Relaxed structures: Sb(0001) on ZrO2(001) (baddeleyite structure)

The metal film is strained to fit the substrate, and the learned potential PET-MAD placed it. DFT then relaxed the substrate's upper half and the film's two nearest planes, with the rest of the film rigid.

The substrate's slab alone (80 O and 40 Zr atoms), relaxed in r2SCAN+rVV10:
120
Lattice="5.1307 5.2324 0 -15.392 10.4647 0 0 0 33.0849" pbc="T T F"
O -8.759 6.755 5.5
O -3.629 6.755 5.5
O 1.502 6.755 5.5
O -13.89 11.987 5.5
O -8.759 11.987 5.5
O -1.3 4.196 5.853
O 3.831 4.196 5.853
O -11.561 9.428 5.853
O -6.431 9.428 5.853
O -1.3 9.428 5.853
Zr -4.851 5.473 6.418
Zr 0.28 5.473 6.418
Zr -15.112 10.706 6.418
Zr -9.981 10.706 6.418
Zr -4.851 10.706 6.418
Zr -2.474 2.785 6.655
Zr 2.656 2.785 6.655
Zr -7.605 8.018 6.655
Zr -2.474 8.018 6.655
Zr -7.605 13.25 6.655
O -0.965 1.551 7.164
O -6.096 6.784 7.164
O -0.965 6.784 7.164
O -11.226 12.016 7.164
O -6.096 12.016 7.164
O -4.058 3.913 7.59
O 1.073 3.913 7.59
O -9.188 9.145 7.59
O -4.058 9.145 7.59
O -9.188 14.378 7.59
O -8.831 6.456 8.071
O -3.7 6.456 8.071
O 1.43 6.456 8.071
O -13.962 11.688 8.071
O -8.831 11.688 8.071
O -1.718 3.55 8.598
O 3.413 3.55 8.598
O -11.979 8.783 8.598
O -6.849 8.783 8.598
O -1.718 8.782 8.598
Zr -0.045 2.394 9.004
Zr -10.307 7.626 9.004
Zr -5.176 7.626 9.004
Zr -0.045 7.626 9.004
Zr -10.307 12.858 9.004
Zr -2.917 4.996 9.369
Zr 2.214 4.996 9.369
Zr -13.178 10.229 9.369
Zr -8.047 10.229 9.369
Zr -2.917 10.229 9.369
O -1.259 0.945 9.763
O -6.389 6.177 9.763
O -1.259 6.177 9.763
O -11.52 11.409 9.763
O -6.389 11.409 9.763
O -4.507 3.881 10.402
O 0.624 3.881 10.402
O -9.638 9.114 10.402
O -4.507 9.114 10.402
O -9.638 14.346 10.402
O 1.077 1.329 10.714
O -9.185 6.562 10.714
O -4.054 6.562 10.714
O 1.077 6.562 10.714
O -9.185 11.794 10.714
O -2.129 4.274 11.239
O 3.002 4.273 11.239
O -12.39 9.506 11.239
O -7.26 9.506 11.239
O -2.129 9.506 11.239
Zr -5.622 5.469 11.675
Zr -0.491 5.469 11.675
Zr 4.639 5.469 11.675
Zr -10.753 10.702 11.675
Zr -5.622 10.702 11.675
Zr -3.353 2.849 12.033
Zr 1.778 2.849 12.033
Zr -8.484 8.081 12.033
Zr -3.353 8.081 12.033
Zr -8.484 13.313 12.033
O -1.694 1.673 12.448
O -6.825 6.905 12.448
O -1.694 6.905 12.448
O -11.955 12.138 12.448
O -6.824 12.138 12.448
O -4.825 4.016 12.957
O 0.306 4.016 12.957
O -9.956 9.249 12.957
O -4.825 9.249 12.957
O -9.956 14.481 12.957
O 0.647 1.33 13.477
O -9.614 6.562 13.477
O -4.484 6.562 13.477
O 0.647 6.562 13.477
O -9.614 11.794 13.477
O -2.425 3.705 13.861
O 2.706 3.705 13.861
O -12.686 8.937 13.861
O -7.555 8.937 13.861
O -2.425 8.937 13.861
Zr -0.931 2.454 14.391
Zr -11.193 7.686 14.391
Zr -6.062 7.686 14.391
Zr -0.931 7.686 14.391
Zr -11.193 12.918 14.391
Zr -3.678 5.004 14.624
Zr 1.453 5.004 14.624
Zr -13.939 10.237 14.624
Zr -8.808 10.237 14.624
Zr -3.678 10.237 14.624
O -7.24 6.287 15.202
O -2.109 6.287 15.202
O 3.021 6.287 15.202
O -12.371 11.519 15.202
O -7.24 11.519 15.202
O -4.904 3.724 15.535
O 0.226 3.723 15.535
O -10.035 8.956 15.535
O -4.904 8.956 15.535
O -10.035 14.188 15.535

The strained film alone (54 Sb atoms), relaxed in r2SCAN+rVV10:
54
Lattice="5.1307 5.2324 0 -15.392 10.4647 0 0 0 33.0849" pbc="T T F"
Sb -1.71 1.342 17.275
Sb 2.281 2.505 17.275
Sb -4.56 4.249 17.275
Sb -0.57 5.412 17.275
Sb -7.411 7.156 17.275
Sb -3.42 8.318 17.275
Sb -10.261 10.063 17.275
Sb -6.271 11.225 17.275
Sb -9.121 14.132 17.275
Sb 0.599 0.767 18.852
Sb -2.251 3.674 18.852
Sb 1.74 4.837 18.852
Sb -5.101 6.581 18.852
Sb -1.111 7.743 18.852
Sb -11.942 8.325 18.852
Sb -7.952 9.488 18.852
Sb -3.961 10.65 18.852
Sb -10.802 12.394 18.852
Sb 0.153 3.135 21.461
Sb 4.144 4.297 21.461
Sb -6.688 4.879 21.461
Sb -2.697 6.042 21.461
Sb 1.293 7.204 21.461
Sb -9.538 7.786 21.461
Sb -5.548 8.949 21.461
Sb -12.388 10.693 21.461
Sb -8.398 11.855 21.461
Sb -1.557 1.391 22.972
Sb 2.433 2.553 22.972
Sb -4.407 4.298 22.972
Sb -0.417 5.46 22.972
Sb -7.258 7.204 22.972
Sb -3.267 8.367 22.972
Sb -10.108 10.111 22.972
Sb -6.118 11.274 22.972
Sb -8.968 14.181 22.972
Sb 0.723 0.809 25.243
Sb -2.127 3.716 25.243
Sb 1.863 4.879 25.243
Sb -4.977 6.623 25.243
Sb -0.987 7.786 25.243
Sb -11.818 8.367 25.243
Sb -7.828 9.53 25.243
Sb -3.837 10.693 25.243
Sb -10.678 12.437 25.243
Sb 0.153 3.135 26.753
Sb 4.144 4.297 26.753
Sb -6.688 4.879 26.753
Sb -2.697 6.042 26.753
Sb 1.293 7.204 26.753
Sb -9.538 7.786 26.753
Sb -5.548 8.949 26.753
Sb -12.388 10.693 26.753
Sb -8.398 11.855 26.753
